Relaxed structures: Fm-3m Pb(111) on P-3m1 PtS2(0001)

1 cell of Pb(111) on 1 of PtS2(0001), with [01-1] along [11-20]; the film is strained by +1.3% and +1.3% in the plane and −1.5% along its normal. The learned potential PET-MAD placed the film on the substrate, for up to three pairs of terminations. DFT then relaxed up to 6 Å on each side of the interface, with the rest of the substrate held and the rest of the film rigid, and the same atoms of each slab alone.

The interface (Pb5Pt5S10), relaxed in r2SCAN+rVV10:
20
Lattice="3.5561 0 0 -1.7781 3.0797 0 0 0 50.4" pbc="T T F"
S 1.774 1.02 6.807
Pt 1.774 3.072 8.043
S -0.004 2.048 9.256
S 1.778 1.027 11.89
Pt 0 0 13.115
S 0 2.053 14.34
S 1.778 1.027 16.983
Pt 0 0 18.208
S 0 2.053 19.433
S 1.778 1.027 22.077
Pt 0 0 23.302
S 0 2.053 24.527
S 1.827 1.022 27.206
Pt -1.728 3.075 28.425
S 0.053 2.047 29.689
Pb 1.949 1.014 32.387
Pb 0.186 2.052 35.106
Pb 0.032 0.108 37.928
Pb 1.81 1.136 40.815
Pb 0.036 2.17 43.526

The strained slab of Fm-3m Pb(111) alone (Pb5), relaxed in r2SCAN+rVV10:
5
Lattice="3.5561 0 0 -1.7781 3.0797 0 0 0 25.6" pbc="T T F"
Pb 2.119 0.98 7.334
Pb 0.269 2.044 9.96
Pb 0.188 0.028 12.791
Pb 1.967 1.057 15.678
Pb 0.192 2.091 18.389
